Relaxed surfaces of Li2Ga2HgZnS6 (C2)

Miller indices refer to the conventional cell with roughly a = 5.6 Å, b = 16.1 Å, c = 5.5 Å, beta = 90.2°. A slab's termination, or an adsorbate's site, needn't be the most stable one. Unless it was free, the lattice is the bulk crystal's, which may come from another functional.

A (130) slab (6 Ga, 3 Hg, 6 Li, 18 S and 3 Zn atoms), relaxed in r2SCAN with the first 12 atoms held:
36
Lattice="5.531 0 0 -0.013 11.6385 0 0 0 24.0698" pbc="T T F"
S 4.16 5.404 10.941
Ga 5.518 3.547 11.05
Li 5.514 7.466 11.008
S 4.053 9.386 11.136
S 4.331 1.607 11.184
Zn 5.509 11.185 11.179
Li 2.753 1.702 13.023
S 1.174 3.544 12.994
Ga 2.744 9.528 12.951
S 1.435 11.349 12.971
Hg 2.748 5.482 13.129
S 1.336 7.671 13.061
S 4.246 1.222 6.918
S 4.249 9.133 7.062
S 4.004 5.348 7.213
Li 5.288 3.346 7.354
Ga 5.18 11.016 7.654
Zn 5.217 7.196 7.753
Li 2.788 9.192 9.046
Hg 2.919 1.431 9.054
Ga 2.738 5.384 9.052
S 1.355 3.524 9.179
S 1.459 7.239 9.158
S 1.26 11.061 9.189
S 4.172 9.536 14.811
S 4.122 1.884 14.996
Ga 0.017 7.663 14.965
Li 0.023 11.579 15.006
Zn 5.495 3.766 15.052
S 4.29 5.76 15.069
Ga 2.434 1.988 16.388
Hg 2.277 9.769 16.531
Li 2.565 5.848 16.714
S 1.371 3.831 16.877
S 1.07 7.674 16.935
S 1.345 0.251 17.166

A (101) slab (12 Ga, 6 Hg, 12 Li, 36 S and 6 Zn atoms), relaxed in r2SCAN:
72
Lattice="7.925 0 0 0 15.898 0 0 0 24.4328" pbc="T T F"
S 5.74 10.538 6.793
S 2.108 5.374 6.888
S 5.925 15.755 7.128
S 1.789 0.107 7.27
S 5.831 5.322 7.33
S 1.967 10.733 7.336
Li 7.79 9.545 7.394
Li 3.835 14.668 7.452
Zn 3.924 9.614 7.696
Ga 7.825 14.986 7.718
Ga 3.868 4.364 7.752
Hg 0.371 4.074 7.869
Hg 5.872 11.704 8.91
Li 5.723 1.166 9.114
S 3.757 2.612 9.096
Li 1.831 6.732 9.096
Ga 5.848 6.737 9.175
S 3.912 7.884 9.214
S 7.712 7.959 9.195
Ga 1.865 11.937 9.195
Zn 1.864 1.156 9.312
S 7.911 13.3 9.264
S 3.743 13.26 9.415
S 7.764 2.481 9.573
S 1.748 10.504 10.998
S 5.88 5.378 11.115
S 5.647 0.002 11.245
S 1.636 5.336 11.223
Li 3.811 9.245 11.199
Zn 7.737 9.153 11.208
Ga 7.698 3.968 11.349
S 5.85 10.58 11.281
Ga 3.798 14.625 11.276
Li 7.725 14.667 11.296
S 1.913 15.862 11.281
Hg 3.8 3.883 11.365
Li 5.711 6.718 13.137
Hg 1.71 11.831 13.068
Ga 5.737 11.917 13.084
Zn 5.698 1.204 13.224
Li 1.699 1.296 13.234
S 7.585 2.631 13.152
Ga 1.713 6.676 13.156
S 3.598 7.913 13.151
S 7.788 7.951 13.188
S 3.874 13.285 13.21
S 7.555 13.327 13.318
S 3.762 2.555 13.435
S 5.671 10.43 14.86
S 1.768 5.311 15.018
Zn 3.646 9.105 15.121
S 5.723 0.01 15.238
Ga 3.645 3.988 15.237
S 5.524 5.351 15.169
S 1.598 15.833 15.218
Li 7.713 9.115 15.319
S 1.753 10.561 15.337
Li 3.679 14.681 15.336
Ga 7.587 14.686 15.258
Hg 7.563 3.755 15.522
Hg 5.139 12.023 16.564
Zn 1.586 1.665 16.737
Ga 5.61 7.037 16.715
Ga 1.642 12.313 16.68
Li 5.645 1.596 17.038
Li 1.675 6.719 16.981
S 3.543 2.784 17.097
S 7.604 13.271 17.103
S 3.722 8.056 17.163
S 7.51 7.806 17.304
S 3.402 13.323 17.545
S 7.695 2.589 17.64

A (110) slab (4 Ga, 2 Hg, 4 Li, 12 S and 2 Zn atoms), relaxed in r2SCAN with the first 12 atoms held:
24
Lattice="5.531 0 0 -0.0043 8.439 0 0 0 25.7917" pbc="T T F"
S 1.452 1.428 10.596
Ga 5.522 5.719 10.648
S 4.164 7.419 11.403
Li 2.757 3.174 11.555
Li 5.522 0.781 12.408
S 1.178 4.824 12.374
S 4.062 2.429 13.403
Hg 2.753 6.485 13.383
S 1.345 0.022 14.327
Zn 5.518 4.008 14.266
Ga 2.753 1.723 15.081
S 4.327 5.837 15.216
Li 5.338 7.334 7.75
S 3.947 0.666 8.079
S 1.464 6.391 9.032
Zn 5.166 2.093 9.396
Ga 2.666 8.191 9.702
S 4.226 4.095 9.786
S 1.35 3.184 16.013
Ga 5.526 7.603 15.95
Li 2.463 5.093 16.612
S 4.328 1.017 16.781
Hg 2.666 8.107 17.708
S 0.899 6.629 17.854

A (021) slab (6 Ga, 3 Hg, 6 Li, 18 S and 3 Zn atoms), relaxed in r2SCAN with the first 12 atoms held:
36
Lattice="5.6674 0 0 -2.8252 9.6839 0 0 0 27.1664" pbc="T T F"
Hg 2.829 8.307 11.61
S 1.275 6.234 11.885
Li 2.825 4.343 12.222
S 1.333 2.511 12.723
Li 2.821 0.678 13.041
S -1.332 8.412 13.604
Ga -0.008 6.565 13.768
S -1.292 4.685 14.111
Ga -0.013 2.773 14.498
S 4.309 1.017 14.869
Zn 2.825 8.885 15.382
S 1.315 7.054 15.556
S 0.978 9.441 7.16
Hg -0.115 1.119 7.825
Li 2.439 7.565 7.904
S 1.176 5.679 8.03
Li 2.731 4.107 8.571
S 1.622 2.008 9.084
Ga 2.828 0.015 9.238
S -1.329 7.866 9.492
Ga 0.059 5.929 9.9
S 4.308 4.2 10.281
Zn -0.03 2.454 10.931
S 4.175 0.548 10.978
Hg 2.804 5.084 16.213
S 1.217 3.082 16.404
Li 2.852 1.33 16.884
S -1.451 9.072 17.204
Li 0.006 7.241 17.727
S -1.286 5.272 18.128
Ga 0.001 3.344 18.465
Ga 2.553 9.332 18.633
S 4.297 1.56 18.853
Zn 2.439 5.56 19.377
S 1.545 7.636 19.575
S 1.426 3.723 20.076
